Relaxed point defects in VCu3Te4 (P-43m)

Each is one defect in a periodic cell, named by the atoms that it adds and removes. Nearby atoms may have rearranged, and its site needn't be the most stable one. Unless it was free, the lattice is the bulk crystal's, which may come from another functional.

Cu in place of one Te atom (Cu19Te23V6, charge -1, atomic moments summing to 1.7 μB), loosely relaxed in r2SCAN:
48
Lattice="-5.9053 -5.9053 5.9053 -5.9053 5.9053 5.9053 -5.9053 0 -11.8107" pbc="T T T"
Te -7.445 -1.526 -10.256
Cu -5.901 0.04 -8.89
Te -7.37 1.507 -7.396
Te -10.325 -1.524 -7.319
V -11.802 -5.891 -5.872
V -11.801 -0.018 -5.869
Cu -8.851 0.023 -5.905
V -5.903 0.041 -5.901
Cu -11.81 2.977 -5.887
Cu -11.773 -3.025 -5.841
Cu -10.379 -4.505 -4.459
Te -13.251 -1.521 -4.392
Te -7.376 -1.462 -4.425
Te -10.331 1.495 -4.412
Cu -11.817 0.017 -2.929
Cu -5.903 0.008 -2.94
Te -7.394 -4.392 -1.483
Te -16.183 -1.521 -1.514
Te -4.424 -1.458 -1.456
Te -7.391 1.488 -1.467
Te -10.318 4.506 -1.516
Te -10.349 -1.463 -1.447
Te -13.304 1.506 -1.444
Cu -8.86 -5.867 0.01
Cu -11.86 -2.902 0.049
Cu -5.907 -2.94 0.014
Cu -14.808 0.049 0.013
V -11.822 0.039 0.03
Cu -8.855 0.005 0.023
V -5.913 0.004 0.02
Cu -2.937 0.007 0.012
Cu -11.774 3.001 -0.019
Cu -5.904 2.966 0.013
Te -10.336 -4.389 1.502
Te -7.378 -1.471 1.518
Te -13.344 -1.396 1.511
Te -10.313 1.514 1.49
Te -4.421 1.472 1.494
Te -7.386 4.456 1.488
Cu -11.8 0.03 2.966
Cu -5.879 -0.008 2.996
Te -7.434 -4.361 4.392
Te -10.324 -1.459 4.442
Te -7.365 1.465 4.47
V -11.821 0.014 5.91
Cu -8.84 -0.009 5.95
Te -10.335 1.474 7.402
Cu -11.811 0.007 8.888

Cu in place of one V atom (Cu19Te24V5, charge -4), relaxed in r2SCAN:
48
Lattice="-5.9053 -5.9053 5.9053 -5.9053 5.9053 5.9053 -5.9053 0 -11.8107" pbc="T T T"
Cu -5.909 -0.002 -9.04
Te -10.351 -1.51 -7.36
Te -7.352 1.436 -7.416
Cu -8.866 0.011 -5.908
V -5.908 0 -5.887
Te -10.36 1.526 -4.466
Te -7.401 -1.487 -4.414
Te -10.207 -4.303 -4.308
Cu -11.811 0.007 -2.974
Cu -5.908 -0.002 -2.94
Te -7.398 -4.418 -1.493
Te -10.324 -1.478 -1.495
Te -13.306 1.435 -1.451
Te -7.404 1.507 -1.498
Te -10.363 4.462 -1.511
Te -4.401 -1.442 -1.439
Cu -11.817 -2.953 -0.005
Cu -5.899 -2.95 0.004
Cu -17.712 0 -0.001
Cu -14.924 -0.003 0.002
V -11.791 0.004 0.011
Cu -8.859 0.017 -0.001
V -5.937 0.004 -0.005
Cu -2.788 -0.004 0.002
Cu -11.813 2.959 -0.009
Cu -5.902 2.957 0.008
Cu -8.861 5.9 0
Te -13.314 -1.453 1.444
Te -4.407 1.434 1.448
Te -10.319 -4.418 1.496
Te -7.397 -1.481 1.499
Te -10.314 1.506 1.495
Te -7.362 4.454 1.505
Te -1.62 -1.604 1.613
Cu -11.811 0.001 2.941
Cu -5.903 0.006 2.97
Te -7.51 -4.31 4.303
Te -10.32 -1.481 4.416
Te -7.349 1.529 4.46
Cu -5.905 -3.107 5.9
V -11.815 0.001 5.895
Cu -8.845 0.012 5.903
V -5.907 -0.009 5.906
Cu -5.905 3.17 5.905
Te -7.364 -1.511 7.358
Te -10.356 1.438 7.407
Cu -11.812 -0.002 9.016
Te -10.194 -1.596 10.194

Cu in place of one V atom (Cu19Te24V5, charge -3, atomic moments summing to 0.8 μB), relaxed in r2SCAN:
48
Lattice="-5.9053 -5.9053 5.9053 -5.9053 5.9053 5.9053 -5.9053 0 -11.8107" pbc="T T T"
Cu -5.92 0.001 -8.924
Te -10.348 -1.514 -7.365
Te -7.379 1.461 -7.394
Cu -8.868 0.005 -5.905
V -5.913 0 -5.89
Te -10.359 1.524 -4.465
Te -7.401 -1.494 -4.416
Te -10.25 -4.37 -4.331
Cu -11.809 0.001 -2.977
Cu -5.907 -0.006 -2.945
Te -16.111 -1.55 -1.59
Te -7.396 -4.426 -1.493
Te -10.327 -1.486 -1.495
Te -4.411 -1.45 -1.452
Te -13.288 1.458 -1.478
Te -7.4 1.492 -1.494
Te -10.344 4.449 -1.493
Cu -11.817 -2.951 0.002
Cu -5.9 -2.953 -0.001
Cu -14.837 0.026 -0.016
V -11.793 0.003 -0.001
Cu -8.858 0.005 -0.001
V -5.931 0.003 0.003
Cu -2.893 0.019 0.009
Cu -11.809 2.957 -0.003
Cu -5.907 2.958 0.002
Cu -8.857 5.901 0.003
Te -13.311 -1.449 1.447
Te -10.32 -4.423 1.494
Te -7.392 -1.491 1.495
Te -10.316 1.49 1.49
Te -4.43 1.459 1.472
Te -7.363 4.451 1.498
Te -1.585 -1.526 1.572
Cu -11.812 -0.004 2.942
Cu -5.907 0.002 2.972
Te -7.486 -4.355 4.33
Te -10.32 -1.486 4.417
Te -7.352 1.525 4.46
Cu -5.902 -3.082 5.901
V -11.807 0.002 5.893
Cu -8.847 0.007 5.904
V -5.906 -0.01 5.905
Cu -5.904 3.143 5.903
Cu -5.902 5.896 5.894
Te -7.366 -1.515 7.359
Te -10.337 1.454 7.395
Cu -11.797 0.008 8.94

V in place of one Te atom (Cu18Te23V7, charge +1, atomic moments summing to 3.2 μB), relaxed in r2SCAN:
48
Lattice="-5.9053 -5.9053 5.9053 -5.9053 5.9053 5.9053 -5.9053 0 -11.8107" pbc="T T T"
Cu -5.915 -0.103 -8.844
Te -10.293 -1.504 -7.389
Te -7.328 1.471 -7.445
V -11.775 -0.018 -5.898
Cu -8.839 0.01 -5.93
V -5.883 -0.003 -5.91
Cu -11.796 2.941 -5.904
Te -13.231 -1.539 -4.417
Te -7.38 -1.472 -4.431
Te -10.304 1.474 -4.423
V -10.441 -4.243 -4.313
Cu -5.906 0.007 -2.951
Cu -11.807 0.005 -2.944
Te -7.392 -4.416 -1.487
Te -10.318 -1.481 -1.484
Te -4.423 -1.479 -1.488
Te -16.246 -1.444 -1.456
Te -13.321 1.472 -1.456
Te -7.385 1.48 -1.48
Te -10.289 4.428 -1.492
Cu -8.848 -5.901 0.008
Cu -5.902 -2.952 0
Cu -11.817 -2.934 0.006
V -11.807 0.004 0.005
Cu -8.854 0.009 0.002
V -5.907 -0.007 0.003
Cu -2.965 0.008 -0.004
Cu -11.807 2.96 -0.013
Cu -5.901 2.954 0.002
Cu -14.813 0.051 0.052
Te -10.333 -4.42 1.478
Te -7.389 -1.487 1.482
Te -13.321 -1.438 1.485
Te -10.324 1.487 1.474
Te -4.421 1.474 1.489
Te -7.381 4.424 1.482
Cu -5.895 -0.023 2.948
Cu -11.809 0.009 2.954
Te -7.423 -4.472 4.369
Te -10.329 -1.489 4.409
Te -7.36 1.45 4.438
Cu -5.982 -2.93 5.764
V -5.918 -5.874 5.914
Cu -8.829 -0.054 5.895
V -11.809 -0.01 5.893
Te -7.397 4.412 7.344
Te -10.299 1.454 7.36
Cu -11.797 0.001 8.831

V in place of one Te atom (Cu18Te23V7, charge +3), loosely relaxed in r2SCAN:
48
Lattice="-5.9053 -5.9053 5.9053 -5.9053 5.9053 5.9053 -5.9053 0 -11.8107" pbc="T T T"
Te -7.274 -1.406 -10.32
Te -7.226 1.491 -7.569
Te -10.295 -1.629 -7.319
Cu -8.802 -0.047 -5.961
V -11.736 -0.07 -5.905
V -5.943 -0.01 -5.854
Cu -11.726 2.93 -5.895
Cu -11.542 -3.384 -5.677
Te -13.19 -1.621 -4.491
Te -7.385 -1.531 -4.429
Te -10.26 1.425 -4.421
Cu -11.416 -5.411 -3.657
Cu -11.86 -0.025 -2.994
Cu -5.911 -0.032 -2.962
Te -10.333 4.7 -1.699
Te -7.458 -4.331 -1.528
Te -10.357 -1.501 -1.491
Te -4.401 -1.486 -1.5
Te -13.359 1.491 -1.507
Te -7.416 1.454 -1.527
V -10.398 -4.383 -1.351
Cu -5.933 2.948 -0.072
Cu -11.8 3.019 -0.138
Cu -8.834 -5.897 0.024
Cu -5.907 -2.94 -0.01
Cu -8.858 -0.025 0.004
V -5.904 0 -0.026
Cu -2.943 0.014 -0.014
V -11.882 0.059 -0.026
Cu -11.987 -2.85 0.054
Cu -15.141 0.276 0.097
Te -13.473 -1.311 1.434
Te -10.364 1.524 1.406
Te -4.426 1.494 1.439
Te -7.391 4.42 1.44
Te -10.33 -4.321 1.451
Te -7.358 -1.464 1.497
Cu -11.884 0.053 2.895
Cu -5.807 -0.049 2.974
Te -10.381 -1.445 4.343
Te -7.358 -4.386 4.397
Te -7.299 1.433 4.446
V -5.964 5.818 5.714
Cu -8.798 -0.095 5.85
V -11.825 0.002 5.855
Te -10.291 1.438 7.291
Cu -11.812 0.033 8.769
Te -10.289 -1.462 10.255

V in place of one Te atom (Cu18Te23V7, charge -1, atomic moments summing to 1.7 μB), loosely relaxed in r2SCAN:
48
Lattice="-5.9053 -5.9053 5.9053 -5.9053 5.9053 5.9053 -5.9053 0 -11.8107" pbc="T T T"
Cu -5.848 0.012 -8.913
Te -10.285 -1.505 -7.353
Te -7.32 1.468 -7.417
V -11.776 -0.018 -5.87
Cu -8.833 0.017 -5.896
V -5.9 -0.014 -5.885
Cu -11.796 2.974 -5.888
V -11.715 -5.74 -5.762
Te -13.237 -1.52 -4.373
Te -7.391 -1.51 -4.407
Te -10.31 1.491 -4.406
Te -4.431 1.48 -4.395
Te -13.305 4.401 -4.387
V -10.396 -4.085 -4.316
Cu -11.783 0.007 -2.91
Cu -5.908 -0.014 -2.937
Te -7.387 -4.416 -1.486
Te -10.309 -1.516 -1.464
Te -4.417 -1.475 -1.457
Te -7.382 1.475 -1.473
Te -10.307 4.466 -1.498
Te -16.197 -1.463 -1.446
Te -13.316 1.458 -1.406
Cu -8.85 -5.89 0.018
Cu -5.901 -2.954 0.01
Cu -11.845 -2.931 0.046
V -11.79 -0.008 0.024
Cu -8.845 -0.004 0.012
V -5.905 -0.01 0.015
Cu -2.931 -0.011 0.023
Cu -11.788 2.963 -0.01
Cu -5.901 2.954 0.007
Cu -14.884 0.122 0.134
Te -7.373 -1.481 1.511
Te -13.334 -1.404 1.508
Te -10.297 1.491 1.489
Te -4.416 1.467 1.491
Te -7.364 4.438 1.494
Cu -11.786 0.011 2.968
Cu -5.876 -0.01 2.99
Te -7.458 -4.441 4.365
Te -10.307 -1.473 4.442
Te -7.341 1.467 4.475
Cu -6.041 -2.9 5.758
V -11.807 -0.004 5.912
Cu -8.817 -0.009 5.949
Te -10.322 1.462 7.4
Cu -11.792 -0.006 8.893

V in place of one Te atom (Cu18Te23V7, charge -3, atomic moments summing to 1.7 μB), loosely relaxed in r2SCAN:
48
Lattice="-5.9053 -5.9053 5.9053 -5.9053 5.9053 5.9053 -5.9053 0 -11.8107" pbc="T T T"
Te -7.393 -1.485 -10.289
Cu -5.835 0.076 -8.925
Te -7.32 1.498 -7.401
Te -10.264 -1.535 -7.345
V -11.77 0.015 -5.868
Cu -8.832 0.013 -5.883
V -5.9 -0.012 -5.875
Cu -2.952 0 -5.875
Cu -11.804 2.987 -5.89
V -11.734 -5.725 -5.789
V -10.403 -4.032 -4.386
Te -13.216 -1.558 -4.364
Te -7.401 -1.538 -4.396
Te -10.297 1.523 -4.389
Te -4.419 1.489 -4.373
Cu -11.779 0.007 -2.898
Cu -5.913 -0.025 -2.931
Te -7.39 -4.429 -1.47
Te -10.297 -1.543 -1.477
Te -7.384 1.464 -1.465
Te -10.308 4.468 -1.525
Te -16.204 -1.455 -1.445
Te -4.416 -1.48 -1.449
Te -13.316 1.485 -1.41
Cu -5.901 -2.959 0.019
V -11.793 -0.012 0.024
Cu -8.85 -0.013 0.018
V -5.903 -0.011 0.025
Cu -2.94 -0.008 0.022
Cu -5.895 2.947 0.008
Cu -11.772 2.981 -0.016
Cu -11.818 -2.937 0.055
Cu -14.866 0.127 0.139
Te -7.367 -1.479 1.522
Te -13.347 -1.439 1.516
Te -10.296 1.505 1.499
Te -4.414 1.464 1.501
Te -7.368 4.421 1.495
Cu -11.798 0.007 2.962
Cu -5.865 -0.013 3.007
Te -7.498 -4.455 4.32
Te -10.309 -1.471 4.445
Te -7.37 1.491 4.454
Cu -6.059 -2.94 5.716
V -11.809 -0.01 5.917
Cu -8.81 -0.028 5.958
Te -10.317 1.452 7.401
Cu -11.803 -0.015 8.877

V in place of one Te atom (Cu18Te23V7, charge +2, atomic moments summing to 2.7 μB), loosely relaxed in r2SCAN:
48
Lattice="-5.9053 -5.9053 5.9053 -5.9053 5.9053 5.9053 -5.9053 0 -11.8107" pbc="T T T"
Cu -5.61 0.424 -9.564
Te -7.302 1.486 -7.526
Te -10.312 -1.655 -7.29
Cu -8.835 -0.04 -5.954
V -11.751 -0.071 -5.901
V -5.936 0.013 -5.892
Cu -11.738 2.909 -5.931
Cu -11.567 -3.413 -5.634
Te -13.199 -1.613 -4.477
Te -7.356 -1.493 -4.458
Te -13.221 4.446 -4.461
Te -10.282 1.439 -4.424
Cu -11.873 0.001 -2.986
Cu -5.91 -0.003 -2.956
Te -10.347 4.639 -1.675
V -10.285 -4.26 -1.554
Te -7.406 -4.338 -1.531
Te -4.414 -1.485 -1.512
Te -10.331 -1.428 -1.507
Te -13.373 1.498 -1.499
Te -7.398 1.475 -1.5
Cu -11.8 3.007 -0.132
Cu -5.897 -2.939 -0.001
Cu -11.963 -2.83 0.022
Cu -8.858 0.015 0.021
V -5.9 -0.007 -0.018
Cu -2.956 0.003 -0.027
V -11.874 0.072 -0.018
Cu -5.894 2.941 -0.034
Cu -15.129 0.269 0.113
Te -10.351 -4.337 1.446
Te -13.448 -1.31 1.432
Te -10.355 1.54 1.427
Te -7.375 4.433 1.446
Te -7.372 -1.474 1.486
Te -4.417 1.456 1.472
Cu -11.858 0.047 2.9
Cu -5.817 -0.1 2.982
Te -7.36 -4.398 4.401
Te -10.368 -1.457 4.355
Te -7.309 1.411 4.425
V -5.974 5.806 5.722
Cu -8.806 -0.087 5.864
Cu -14.744 0.009 5.914
V -11.817 0.003 5.865
Te -10.28 1.452 7.309
Cu -11.787 0.031 8.784
Te -10.275 -1.46 10.272

V in place of one Te atom (Cu18Te23V7, charge -2, atomic moments summing to 2.7 μB), loosely relaxed in r2SCAN:
48
Lattice="-5.9053 -5.9053 5.9053 -5.9053 5.9053 5.9053 -5.9053 0 -11.8107" pbc="T T T"
Cu -6.019 0.009 -8.917
Te -7.412 1.531 -7.383
Te -10.321 -1.555 -7.284
V -11.804 -0.02 -5.884
Cu -8.858 0.018 -5.897
V -11.678 -5.818 -5.77
V -5.945 0.033 -5.85
Cu -11.57 -3.164 -5.629
Te -7.46 -1.561 -4.417
Te -13.223 -1.532 -4.415
Te -10.341 1.499 -4.432
Te -4.479 1.524 -4.343
V -9.895 -4.402 -3.878
Cu -5.98 -0.065 -2.918
Cu -11.815 0.016 -2.943
Te -10.317 4.587 -1.585
Te -7.425 -4.376 -1.525
Te -10.313 -1.536 -1.525
Te -4.419 -1.459 -1.474
Te -13.305 1.516 -1.464
Te -7.398 1.47 -1.461
Cu -11.765 3.018 -0.064
Cu -8.898 -5.812 0.019
Cu -11.862 -2.882 0.03
Cu -5.908 -2.945 -0.01
V -11.77 0.028 -0.026
Cu -8.854 -0.031 -0.001
V -5.912 -0.009 0.017
Cu -2.943 0.024 -0.017
Cu -14.848 0.062 -0.009
Cu -5.913 2.961 0.014
Te -10.278 1.541 1.444
Te -7.376 -1.49 1.507
Te -13.357 -1.342 1.483
Te -4.423 1.467 1.495
Te -7.405 4.485 1.469
Cu -11.78 0.072 2.933
Cu -5.862 -0.044 2.992
Te -10.348 -1.455 4.422
Te -7.369 1.447 4.426
Te -7.345 -4.35 4.48
V -11.843 0.025 5.882
Cu -8.842 -0.017 5.925
Cu -5.91 2.969 5.882
Te -10.341 1.466 7.374
Te -7.443 4.377 7.371
Cu -11.832 0.025 8.876
Te -10.31 -1.491 10.278

V in place of one Cu atom (Cu17Te24V7, charge +2), loosely relaxed in r2SCAN:
48
Lattice="-5.9053 -5.9053 5.9053 -5.9053 5.9053 5.9053 -5.9053 0 -11.8107" pbc="T T T"
Cu -5.893 -0.018 -8.852
Te -7.39 1.469 -7.412
V -11.807 -0.003 -5.905
Cu -8.856 0.008 -5.909
V -5.91 -0.002 -5.91
Cu -11.8 2.952 -5.886
Te -10.275 -4.389 -4.393
Te -7.394 -1.467 -4.419
Te -10.324 1.47 -4.412
Cu -11.816 -0.019 -2.969
Cu -5.904 0.006 -2.949
Te -7.389 -4.42 -1.485
Te -10.329 -1.461 -1.466
Te -4.419 -1.476 -1.491
Te -13.331 1.512 -1.519
Te -7.39 1.482 -1.479
Te -10.327 4.407 -1.466
Cu -8.859 -5.894 -0.003
Cu -11.825 -2.952 -0.03
Cu -5.906 -2.941 -0.003
V -14.761 -0.023 -0.007
V -11.801 -0.002 0.007
Cu -8.848 0.009 0.004
V -5.906 -0.003 -0.001
Cu -2.959 0.009 -0.01
Cu -11.823 2.954 0.023
Cu -5.906 2.96 -0.001
Te -10.34 -4.415 1.464
Te -13.335 -1.526 1.53
Te -7.39 -1.477 1.486
Te -1.478 -1.463 1.463
Te -10.334 1.463 1.479
Te -4.415 1.482 1.471
Te -7.388 4.44 1.482
Cu -5.903 0.006 2.942
Cu -11.814 0.009 2.961
Te -7.377 -4.442 4.416
Te -10.327 -1.472 4.419
Te -4.416 -1.466 4.417
Te -7.376 1.485 4.432
Cu -5.891 -2.953 5.876
V -11.811 0.002 5.902
Cu -8.856 0.004 5.902
V -5.91 5.903 5.895
Te -7.385 -1.501 7.365
Te -10.322 1.487 7.376
Cu -11.797 0.013 8.839
Te -10.287 -1.528 10.27

V in place of one Cu atom (Cu17Te24V7, charge +1, atomic moments summing to 2.8 μB), loosely relaxed in r2SCAN:
48
Lattice="-5.9053 -5.9053 5.9053 -5.9053 5.9053 5.9053 -5.9053 0 -11.8107" pbc="T T T"
Cu -5.938 -0.06 -8.849
Te -7.383 1.474 -7.407
Cu -8.857 0.009 -5.91
V -5.905 -0.005 -5.911
Cu -11.853 2.938 -5.858
Te -10.389 -4.404 -4.394
Te -7.387 -1.47 -4.418
Te -10.329 1.473 -4.416
Cu -11.768 -0.06 -2.971
Cu -5.903 0.008 -2.957
Te -7.38 -4.412 -1.49
Te -10.244 -1.501 -1.502
Te -4.431 -1.475 -1.493
Te -13.221 1.501 -1.517
Te -7.378 1.492 -1.491
Te -10.325 4.408 -1.481
Cu -11.77 -2.966 -0.052
Cu -8.856 -5.896 -0.017
Cu -5.907 -2.94 -0.002
V -14.763 -0.029 -0.009
V -11.684 -0.005 -0.001
Cu -8.82 0.013 0.004
V -5.906 0.004 -0.002
Cu -2.985 0.012 -0.013
V -0.123 -0.006 -0.002
Cu -11.778 2.964 0.048
Cu -5.905 2.966 -0.002
Te -10.327 -4.428 1.47
Te -13.213 -1.523 1.52
Te -7.379 -1.475 1.488
Te -1.564 -1.502 1.499
Te -10.258 1.505 1.505
Te -4.428 1.492 1.481
Te -7.392 4.437 1.472
Cu -5.905 0.009 2.949
Cu -11.772 0.046 2.961
Te -7.448 -4.403 4.39
Te -10.326 -1.467 4.426
Te -4.424 -1.468 4.412
Te -7.386 1.476 4.426
Te -4.504 4.375 4.377
Cu -5.932 -2.942 5.855
V -11.812 0.007 5.903
Cu -8.859 0.009 5.913
V -5.906 -0.004 5.905
Te -7.385 -1.495 7.38
Te -10.331 1.493 7.385
Cu -11.844 0.042 8.836
